Relaxed structures from a DFT study of SiH4 adsorbed on hydroxylated rutile SnO2(110), with 4.7 terminal OH and 4.7 bridging OH per nm²

They can include metastable forms and reference structures, such as a clean host or a free molecule. Learned potentials proposed many of the starting structures, and made any amorphous part.

A slab (H28O108SiSn48), relaxed in r2SCAN+rVV10 with the first 90 atoms held:
185
Lattice="11.7086 0 0 4.0184 10.9974 0 0 0 32" pbc="T T F"
H 0.828 0.143 5.003
H 3.453 1.976 5.006
H 6.062 3.806 5
H 8.692 5.643 5.003
H 11.317 7.475 5.007
H 13.927 9.304 5.001
O 2.922 1.295 5.444
O 5.537 3.125 5.444
O 8.164 4.962 5.444
O 10.786 6.794 5.445
O 13.402 8.622 5.445
O 4.319 10.459 5.444
H 6.565 1.755 5.693
H 9.187 3.588 5.692
H 11.807 5.422 5.694
H 2.718 7.256 5.695
H 5.341 9.089 5.694
H 7.963 10.921 5.693
O 7.095 1.01 6.107
O 9.716 2.843 6.107
O 12.337 4.676 6.109
O 3.249 6.51 6.108
O 5.871 8.343 6.108
O 8.492 10.176 6.108
O 9.669 0.12 7.24
O 12.29 1.953 7.241
O 3.202 3.786 7.242
O 5.824 5.619 7.24
O 8.445 7.452 7.241
O 11.066 9.284 7.242
Sn 2.659 1.777 7.392
Sn 5.279 3.61 7.392
Sn 7.901 5.443 7.391
Sn 10.522 7.275 7.392
Sn 13.143 9.109 7.392
Sn 4.056 10.942 7.392
Sn 8.5 1.793 7.465
Sn 11.122 3.626 7.466
Sn 2.034 5.459 7.466
Sn 4.655 7.292 7.465
Sn 7.277 9.125 7.465
Sn 9.898 10.958 7.466
O 4.719 1.633 7.638
O 7.339 3.466 7.635
O 9.961 5.299 7.638
O 12.582 7.132 7.638
O 3.494 8.965 7.635
O 6.116 10.798 7.637
O 7.262 0.776 8.745
O 9.883 2.609 8.745
O 12.504 4.442 8.746
O 3.417 6.274 8.745
O 6.038 8.107 8.745
O 8.659 9.94 8.746
O 11.658 0.071 9.449
O 2.571 1.904 9.449
O 5.192 3.738 9.449
O 7.813 5.571 9.449
O 10.434 7.403 9.45
O 13.056 9.236 9.45
Sn 1.314 0.911 10.747
O 5.114 1.058 10.712
Sn 3.936 2.744 10.747
O 7.735 2.891 10.712
Sn 6.556 4.577 10.747
O 10.356 4.724 10.713
Sn 9.178 6.41 10.747
O 12.977 6.557 10.713
Sn 11.799 8.243 10.747
O 3.89 8.39 10.713
Sn 14.42 10.076 10.748
O 6.511 10.223 10.714
Sn 7.173 0.904 10.802
Sn 9.794 2.737 10.802
Sn 12.415 4.57 10.802
Sn 3.328 6.403 10.802
Sn 5.949 8.236 10.802
Sn 8.57 10.069 10.803
O 9.226 0.759 10.857
O 11.847 2.592 10.857
O 2.76 4.425 10.857
O 5.381 6.258 10.858
O 8.002 8.091 10.858
O 10.623 9.924 10.857
O 2.657 1.782 12.054
O 5.278 3.615 12.054
O 7.899 5.448 12.054
O 10.52 7.28 12.055
O 13.141 9.114 12.055
O 4.054 10.947 12.054
O 7.123 0.977 12.848
O 9.744 2.809 12.848
O 12.365 4.642 12.848
O 3.277 6.475 12.848
O 5.898 8.308 12.848
O 8.52 10.141 12.848
O 9.641 0.165 14.044
O 12.263 1.998 14.045
O 3.175 3.831 14.044
O 5.796 5.664 14.044
O 8.418 7.497 14.044
O 11.039 9.33 14.044
Sn 11.694 0.02 14.1
Sn 2.607 1.853 14.1
Sn 5.228 3.686 14.1
Sn 7.849 5.519 14.1
Sn 10.471 7.352 14.1
Sn 13.092 9.184 14.101
Sn 5.845 0.014 14.155
O 4.666 1.699 14.19
Sn 8.466 1.846 14.154
O 7.287 3.532 14.191
Sn 11.087 3.68 14.155
O 9.908 5.365 14.19
Sn 13.708 5.512 14.155
O 12.53 7.198 14.191
Sn 4.62 7.345 14.155
O 3.442 9.031 14.191
Sn 7.241 9.178 14.154
O 6.063 10.864 14.19
O 7.211 0.851 15.453
O 9.832 2.682 15.452
O 12.453 4.518 15.453
O 3.365 6.348 15.453
O 5.986 8.183 15.452
O 8.608 10.015 15.451
O 11.605 0.146 16.157
O 2.519 1.98 16.156
O 5.14 3.814 16.156
O 7.761 5.646 16.156
O 10.384 7.479 16.155
O 13.003 9.311 16.158
O 5.063 1.121 17.262
O 7.686 2.954 17.267
O 10.302 4.786 17.256
O 12.928 6.62 17.27
O 3.838 8.452 17.265
O 6.46 10.285 17.262
Sn 1.281 0.96 17.434
Sn 3.904 2.794 17.435
Sn 6.524 4.627 17.436
Sn 9.145 6.46 17.435
Sn 11.765 8.293 17.438
Sn 14.387 10.125 17.438
Sn 7.123 0.977 17.511
Sn 9.745 2.809 17.509
Sn 12.362 4.645 17.511
Sn 3.279 6.474 17.511
Sn 5.898 8.308 17.509
Sn 8.52 10.14 17.506
O 9.2 0.802 17.664
O 11.824 2.635 17.663
O 2.73 4.465 17.668
O 5.356 6.3 17.66
O 7.976 8.134 17.66
O 10.597 9.966 17.662
O 2.698 1.729 18.791
O 5.309 3.576 18.793
O 7.929 5.411 18.794
O 10.548 7.244 18.792
O 13.171 9.075 18.797
O 4.085 10.909 18.794
H 3.234 0.975 19.194
H 5.838 2.83 19.207
H 8.46 4.666 19.208
H 11.078 6.492 19.203
H 13.7 8.33 19.212
H 4.617 10.163 19.207
O 6.858 1.46 19.458
O 9.495 3.301 19.457
O 12.066 5.133 19.455
O 3.032 6.963 19.46
O 5.639 8.793 19.457
O 8.257 10.631 19.454
H 6.328 0.781 19.899
H 8.982 2.618 19.912
H 11.517 4.453 19.875
H 2.54 6.27 19.922
H 5.106 8.114 19.896
H 7.728 9.954 19.9
H 2.898 3.974 20.701
H 12.579 2.631 20.929
Si 2.152 3.026 21.56
H 2.979 1.817 21.797
H 1.866 3.676 22.863

A slab (H28O108SiSn48), relaxed in r2SCAN+rVV10 with the first 90 atoms held:
185
Lattice="11.7086 0 0 4.0184 10.9974 0 0 0 32" pbc="T T F"
H 0.828 0.143 5.003
H 3.453 1.976 5.006
H 6.062 3.806 5
H 8.692 5.643 5.003
H 11.317 7.475 5.007
H 13.927 9.304 5.001
O 2.922 1.295 5.444
O 5.537 3.125 5.444
O 8.164 4.962 5.444
O 10.786 6.794 5.445
O 13.402 8.622 5.445
O 4.319 10.459 5.444
H 6.565 1.755 5.693
H 9.187 3.588 5.692
H 11.807 5.422 5.694
H 2.718 7.256 5.695
H 5.341 9.089 5.694
H 7.963 10.921 5.693
O 7.095 1.01 6.107
O 9.716 2.843 6.107
O 12.337 4.676 6.109
O 3.249 6.51 6.108
O 5.871 8.343 6.108
O 8.492 10.176 6.108
O 9.669 0.12 7.24
O 12.29 1.953 7.241
O 3.202 3.786 7.242
O 5.824 5.619 7.24
O 8.445 7.452 7.241
O 11.066 9.284 7.242
Sn 2.659 1.777 7.392
Sn 5.279 3.61 7.392
Sn 7.901 5.443 7.391
Sn 10.522 7.275 7.392
Sn 13.143 9.109 7.392
Sn 4.056 10.942 7.392
Sn 8.5 1.793 7.465
Sn 11.122 3.626 7.466
Sn 2.034 5.459 7.466
Sn 4.655 7.292 7.465
Sn 7.277 9.125 7.465
Sn 9.898 10.958 7.466
O 4.719 1.633 7.638
O 7.339 3.466 7.635
O 9.961 5.299 7.638
O 12.582 7.132 7.638
O 3.494 8.965 7.635
O 6.116 10.798 7.637
O 7.262 0.776 8.745
O 9.883 2.609 8.745
O 12.504 4.442 8.746
O 3.417 6.274 8.745
O 6.038 8.107 8.745
O 8.659 9.94 8.746
O 11.658 0.071 9.449
O 2.571 1.904 9.449
O 5.192 3.738 9.449
O 7.813 5.571 9.449
O 10.434 7.403 9.45
O 13.056 9.236 9.45
Sn 1.314 0.911 10.747
O 5.114 1.058 10.712
Sn 3.936 2.744 10.747
O 7.735 2.891 10.712
Sn 6.556 4.577 10.747
O 10.356 4.724 10.713
Sn 9.178 6.41 10.747
O 12.977 6.557 10.713
Sn 11.799 8.243 10.747
O 3.89 8.39 10.713
Sn 14.42 10.076 10.748
O 6.511 10.223 10.714
Sn 7.173 0.904 10.802
Sn 9.794 2.737 10.802
Sn 12.415 4.57 10.802
Sn 3.328 6.403 10.802
Sn 5.949 8.236 10.802
Sn 8.57 10.069 10.803
O 9.226 0.759 10.857
O 11.847 2.592 10.857
O 2.76 4.425 10.857
O 5.381 6.258 10.858
O 8.002 8.091 10.858
O 10.623 9.924 10.857
O 2.657 1.782 12.054
O 5.278 3.615 12.054
O 7.899 5.448 12.054
O 10.52 7.28 12.055
O 13.141 9.114 12.055
O 4.054 10.947 12.054
O 7.123 0.976 12.848
O 9.743 2.809 12.848
O 12.365 4.642 12.848
O 3.278 6.475 12.848
O 5.899 8.308 12.848
O 8.521 10.14 12.849
O 9.642 0.165 14.044
O 12.263 1.998 14.044
O 3.176 3.831 14.044
O 5.797 5.663 14.044
O 8.418 7.496 14.045
O 11.039 9.329 14.045
Sn 11.695 0.02 14.1
Sn 2.608 1.853 14.099
Sn 5.229 3.685 14.101
Sn 7.849 5.518 14.1
Sn 10.471 7.351 14.1
Sn 13.092 9.184 14.1
Sn 5.845 0.013 14.155
O 4.667 1.699 14.19
Sn 8.466 1.845 14.155
O 7.288 3.531 14.19
Sn 11.087 3.679 14.154
O 9.909 5.364 14.191
Sn 13.709 5.512 14.154
O 12.53 7.197 14.191
Sn 4.621 7.344 14.154
O 3.443 9.03 14.191
Sn 7.242 9.178 14.155
O 6.064 10.863 14.189
O 7.211 0.849 15.454
O 9.832 2.683 15.452
O 12.453 4.516 15.45
O 3.366 6.349 15.453
O 5.988 8.18 15.452
O 8.608 10.016 15.453
O 11.607 0.146 16.156
O 2.521 1.979 16.155
O 5.14 3.812 16.158
O 7.761 5.644 16.156
O 10.383 7.478 16.157
O 13.004 9.311 16.157
O 5.066 1.121 17.27
O 7.684 2.952 17.265
O 10.306 4.785 17.262
O 12.928 6.618 17.262
O 3.841 8.451 17.267
O 6.458 10.283 17.257
Sn 1.282 0.961 17.435
Sn 3.902 2.793 17.438
Sn 6.524 4.625 17.438
Sn 9.145 6.458 17.434
Sn 11.768 8.292 17.435
Sn 14.389 10.125 17.436
Sn 7.125 0.975 17.512
Sn 9.744 2.809 17.509
Sn 12.366 4.641 17.506
Sn 3.278 6.475 17.511
Sn 5.901 8.307 17.509
Sn 8.518 10.143 17.51
O 9.202 0.8 17.659
O 11.821 2.634 17.66
O 2.734 4.467 17.662
O 5.356 6.299 17.664
O 7.979 8.133 17.662
O 10.595 9.963 17.667
O 2.685 1.744 18.792
O 5.308 3.576 18.796
O 7.931 5.409 18.794
O 10.562 7.226 18.792
O 13.174 9.073 18.793
O 4.085 10.909 18.794
H 3.216 0.992 19.203
H 5.837 2.831 19.212
H 8.462 4.663 19.207
H 11.098 6.473 19.195
H 13.703 8.327 19.207
H 4.616 10.164 19.208
O 6.878 1.464 19.46
O 9.485 3.293 19.457
O 12.102 5.13 19.454
O 3.014 6.958 19.458
O 5.651 8.798 19.457
O 8.223 10.63 19.455
H 6.388 0.77 19.923
H 8.953 2.614 19.896
H 11.574 4.452 19.899
H 2.483 6.279 19.899
H 5.139 8.115 19.912
H 7.673 9.951 19.875
H 10.785 9.496 20.677
H 8.77 8.145 20.954
Si 10.059 8.555 21.56
H 10.899 7.354 21.797
H 9.793 9.22 22.86

A slab (H28O108SiSn48), relaxed in r2SCAN+rVV10 with the first 90 atoms held:
185
Lattice="11.7086 0 0 4.0184 10.9974 0 0 0 32" pbc="T T F"
H 0.828 0.143 5.003
H 3.453 1.976 5.006
H 6.062 3.806 5
H 8.692 5.643 5.003
H 11.317 7.475 5.007
H 13.927 9.304 5.001
O 2.922 1.295 5.444
O 5.537 3.125 5.444
O 8.164 4.962 5.444
O 10.786 6.794 5.445
O 13.402 8.622 5.445
O 4.319 10.459 5.444
H 6.565 1.755 5.693
H 9.187 3.588 5.692
H 11.807 5.422 5.694
H 2.718 7.256 5.695
H 5.341 9.089 5.694
H 7.963 10.921 5.693
O 7.095 1.01 6.107
O 9.716 2.843 6.107
O 12.337 4.676 6.109
O 3.249 6.51 6.108
O 5.871 8.343 6.108
O 8.492 10.176 6.108
O 9.669 0.12 7.24
O 12.29 1.953 7.241
O 3.202 3.786 7.242
O 5.824 5.619 7.24
O 8.445 7.452 7.241
O 11.066 9.284 7.242
Sn 2.659 1.777 7.392
Sn 5.279 3.61 7.392
Sn 7.901 5.443 7.391
Sn 10.522 7.275 7.392
Sn 13.143 9.109 7.392
Sn 4.056 10.942 7.392
Sn 8.5 1.793 7.465
Sn 11.122 3.626 7.466
Sn 2.034 5.459 7.466
Sn 4.655 7.292 7.465
Sn 7.277 9.125 7.465
Sn 9.898 10.958 7.466
O 4.719 1.633 7.638
O 7.339 3.466 7.635
O 9.961 5.299 7.638
O 12.582 7.132 7.638
O 3.494 8.965 7.635
O 6.116 10.798 7.637
O 7.262 0.776 8.745
O 9.883 2.609 8.745
O 12.504 4.442 8.746
O 3.417 6.274 8.745
O 6.038 8.107 8.745
O 8.659 9.94 8.746
O 11.658 0.071 9.449
O 2.571 1.904 9.449
O 5.192 3.738 9.449
O 7.813 5.571 9.449
O 10.434 7.403 9.45
O 13.056 9.236 9.45
Sn 1.314 0.911 10.747
O 5.114 1.058 10.712
Sn 3.936 2.744 10.747
O 7.735 2.891 10.712
Sn 6.556 4.577 10.747
O 10.356 4.724 10.713
Sn 9.178 6.41 10.747
O 12.977 6.557 10.713
Sn 11.799 8.243 10.747
O 3.89 8.39 10.713
Sn 14.42 10.076 10.748
O 6.511 10.223 10.714
Sn 7.173 0.904 10.802
Sn 9.794 2.737 10.802
Sn 12.415 4.57 10.802
Sn 3.328 6.403 10.802
Sn 5.949 8.236 10.802
Sn 8.57 10.069 10.803
O 9.226 0.759 10.857
O 11.847 2.592 10.857
O 2.76 4.425 10.857
O 5.381 6.258 10.858
O 8.002 8.091 10.858
O 10.623 9.924 10.857
O 2.657 1.782 12.054
O 5.278 3.615 12.054
O 7.899 5.448 12.054
O 10.52 7.28 12.055
O 13.141 9.114 12.055
O 4.054 10.947 12.054
O 7.123 0.976 12.848
O 9.744 2.808 12.848
O 12.366 4.642 12.848
O 3.278 6.475 12.848
O 5.899 8.307 12.848
O 8.521 10.14 12.849
O 9.642 0.164 14.044
O 12.264 1.997 14.044
O 3.176 3.83 14.044
O 5.797 5.662 14.044
O 8.418 7.496 14.045
O 11.04 9.329 14.045
Sn 11.695 0.019 14.1
Sn 2.608 1.852 14.1
Sn 5.229 3.685 14.101
Sn 7.85 5.518 14.1
Sn 10.471 7.351 14.1
Sn 13.093 9.184 14.1
Sn 5.845 0.012 14.155
O 4.667 1.698 14.19
Sn 8.466 1.845 14.155
O 7.288 3.531 14.19
Sn 11.087 3.678 14.154
O 9.909 5.364 14.191
Sn 13.709 5.511 14.155
O 12.531 7.197 14.19
Sn 4.621 7.344 14.154
O 3.443 9.03 14.19
Sn 7.243 9.177 14.155
O 6.064 10.863 14.189
O 7.211 0.85 15.453
O 9.832 2.683 15.452
O 12.454 4.515 15.451
O 3.366 6.349 15.453
O 5.988 8.18 15.452
O 8.609 10.015 15.454
O 11.608 0.146 16.156
O 2.522 1.979 16.156
O 5.141 3.811 16.157
O 7.761 5.644 16.156
O 10.384 7.478 16.156
O 13.006 9.311 16.155
O 5.066 1.119 17.272
O 7.685 2.953 17.262
O 10.306 4.785 17.264
O 12.927 6.617 17.262
O 3.842 8.451 17.267
O 6.46 10.283 17.258
Sn 1.283 0.959 17.435
Sn 3.903 2.792 17.439
Sn 6.524 4.625 17.437
Sn 9.145 6.457 17.434
Sn 11.769 8.292 17.433
Sn 14.39 10.124 17.436
Sn 7.125 0.976 17.51
Sn 9.745 2.808 17.509
Sn 12.367 4.64 17.507
Sn 3.278 6.474 17.511
Sn 5.901 8.307 17.508
Sn 8.52 10.141 17.512
O 9.202 0.799 17.659
O 11.822 2.633 17.661
O 2.735 4.466 17.663
O 5.356 6.299 17.665
O 7.979 8.131 17.662
O 10.598 9.964 17.664
O 2.688 1.739 18.794
O 5.31 3.575 18.796
O 7.931 5.408 18.794
O 10.557 7.234 18.792
O 13.175 9.072 18.791
O 4.086 10.907 18.794
H 3.218 0.989 19.205
H 5.84 2.83 19.211
H 8.462 4.662 19.206
H 11.09 6.483 19.198
H 13.705 8.325 19.206
H 4.616 10.162 19.208
O 6.881 1.472 19.458
O 9.481 3.291 19.457
O 12.104 5.129 19.455
O 3.011 6.959 19.458
O 5.65 8.795 19.458
O 8.233 10.616 19.458
H 6.4 0.777 19.928
H 8.942 2.613 19.89
H 11.577 4.45 19.9
H 2.474 6.285 19.899
H 5.137 8.111 19.91
H 7.686 9.936 19.878
H 10.887 9.699 20.578
H 9.249 8.09 21.375
H 11.625 7.595 21.509
Si 10.598 8.663 21.596
H 10.656 9.279 22.945

A slab (H28O108SiSn48), relaxed in r2SCAN+rVV10 with the first 90 atoms held:
185
Lattice="11.7086 0 0 4.0184 10.9974 0 0 0 32" pbc="T T F"
H 0.828 0.143 5.003
H 3.453 1.976 5.006
H 6.062 3.806 5
H 8.692 5.643 5.003
H 11.317 7.475 5.007
H 13.927 9.304 5.001
O 2.922 1.295 5.444
O 5.537 3.125 5.444
O 8.164 4.962 5.444
O 10.786 6.794 5.445
O 13.402 8.622 5.445
O 4.319 10.459 5.444
H 6.565 1.755 5.693
H 9.187 3.588 5.692
H 11.807 5.422 5.694
H 2.718 7.256 5.695
H 5.341 9.089 5.694
H 7.963 10.921 5.693
O 7.095 1.01 6.107
O 9.716 2.843 6.107
O 12.337 4.676 6.109
O 3.249 6.51 6.108
O 5.871 8.343 6.108
O 8.492 10.176 6.108
O 9.669 0.12 7.24
O 12.29 1.953 7.241
O 3.202 3.786 7.242
O 5.824 5.619 7.24
O 8.445 7.452 7.241
O 11.066 9.284 7.242
Sn 2.659 1.777 7.392
Sn 5.279 3.61 7.392
Sn 7.901 5.443 7.391
Sn 10.522 7.275 7.392
Sn 13.143 9.109 7.392
Sn 4.056 10.942 7.392
Sn 8.5 1.793 7.465
Sn 11.122 3.626 7.466
Sn 2.034 5.459 7.466
Sn 4.655 7.292 7.465
Sn 7.277 9.125 7.465
Sn 9.898 10.958 7.466
O 4.719 1.633 7.638
O 7.339 3.466 7.635
O 9.961 5.299 7.638
O 12.582 7.132 7.638
O 3.494 8.965 7.635
O 6.116 10.798 7.637
O 7.262 0.776 8.745
O 9.883 2.609 8.745
O 12.504 4.442 8.746
O 3.417 6.274 8.745
O 6.038 8.107 8.745
O 8.659 9.94 8.746
O 11.658 0.071 9.449
O 2.571 1.904 9.449
O 5.192 3.738 9.449
O 7.813 5.571 9.449
O 10.434 7.403 9.45
O 13.056 9.236 9.45
Sn 1.314 0.911 10.747
O 5.114 1.058 10.712
Sn 3.936 2.744 10.747
O 7.735 2.891 10.712
Sn 6.556 4.577 10.747
O 10.356 4.724 10.713
Sn 9.178 6.41 10.747
O 12.977 6.557 10.713
Sn 11.799 8.243 10.747
O 3.89 8.39 10.713
Sn 14.42 10.076 10.748
O 6.511 10.223 10.714
Sn 7.173 0.904 10.802
Sn 9.794 2.737 10.802
Sn 12.415 4.57 10.802
Sn 3.328 6.403 10.802
Sn 5.949 8.236 10.802
Sn 8.57 10.069 10.803
O 9.226 0.759 10.857
O 11.847 2.592 10.857
O 2.76 4.425 10.857
O 5.381 6.258 10.858
O 8.002 8.091 10.858
O 10.623 9.924 10.857
O 2.657 1.782 12.054
O 5.278 3.615 12.054
O 7.899 5.448 12.054
O 10.52 7.28 12.055
O 13.141 9.114 12.055
O 4.054 10.947 12.054
O 7.123 0.976 12.848
O 9.744 2.809 12.848
O 12.365 4.642 12.848
O 3.278 6.475 12.848
O 5.899 8.308 12.848
O 8.52 10.141 12.848
O 9.642 0.165 14.044
O 12.263 1.998 14.044
O 3.175 3.83 14.044
O 5.797 5.664 14.045
O 8.418 7.497 14.044
O 11.039 9.329 14.045
Sn 11.695 0.02 14.1
Sn 2.607 1.853 14.1
Sn 5.228 3.686 14.1
Sn 7.85 5.519 14.1
Sn 10.471 7.351 14.101
Sn 13.092 9.184 14.101
Sn 5.845 0.013 14.155
O 4.666 1.699 14.19
Sn 8.466 1.846 14.154
O 7.287 3.532 14.19
Sn 11.087 3.679 14.155
O 9.909 5.365 14.19
Sn 13.708 5.512 14.155
O 12.53 7.197 14.191
Sn 4.621 7.345 14.155
O 3.442 9.031 14.19
Sn 7.242 9.178 14.155
O 6.063 10.863 14.19
O 7.211 0.851 15.452
O 9.832 2.683 15.452
O 12.453 4.517 15.453
O 3.365 6.349 15.452
O 5.987 8.182 15.453
O 8.607 10.015 15.453
O 11.606 0.146 16.157
O 2.518 1.979 16.156
O 5.141 3.812 16.156
O 7.763 5.646 16.156
O 10.384 7.478 16.157
O 13.004 9.31 16.157
O 5.063 1.12 17.264
O 7.684 2.953 17.264
O 10.305 4.786 17.264
O 12.927 6.619 17.267
O 3.839 8.452 17.263
O 6.46 10.284 17.267
Sn 1.281 0.959 17.437
Sn 3.901 2.793 17.434
Sn 6.525 4.627 17.434
Sn 9.146 6.459 17.437
Sn 11.766 8.292 17.438
Sn 14.387 10.124 17.437
Sn 7.123 0.976 17.508
Sn 9.744 2.809 17.509
Sn 12.365 4.642 17.51
Sn 3.278 6.476 17.509
Sn 5.899 8.307 17.51
Sn 8.52 10.141 17.51
O 9.2 0.801 17.663
O 11.821 2.634 17.662
O 2.735 4.467 17.661
O 5.355 6.298 17.661
O 7.976 8.133 17.662
O 10.598 9.966 17.661
O 2.686 1.743 18.794
O 5.313 3.57 18.792
O 7.929 5.409 18.794
O 10.551 7.242 18.795
O 13.172 9.075 18.795
O 4.084 10.906 18.795
H 3.218 1 19.21
H 5.849 2.818 19.196
H 8.459 4.663 19.208
H 11.081 6.494 19.207
H 13.702 8.329 19.209
H 4.614 10.159 19.207
O 6.859 1.467 19.455
O 9.484 3.292 19.458
O 12.1 5.127 19.457
O 3.025 6.966 19.457
O 5.637 8.788 19.458
O 8.265 10.627 19.458
H 6.322 0.795 19.899
H 8.957 2.612 19.9
H 11.575 4.444 19.9
H 2.517 6.276 19.909
H 5.105 8.107 19.896
H 7.743 9.945 19.906
H 2.96 4.193 20.721
H 4.507 2.446 21.365
H 5.151 4.774 21.603
Si 4.025 3.814 21.678
H 3.466 3.822 23.052
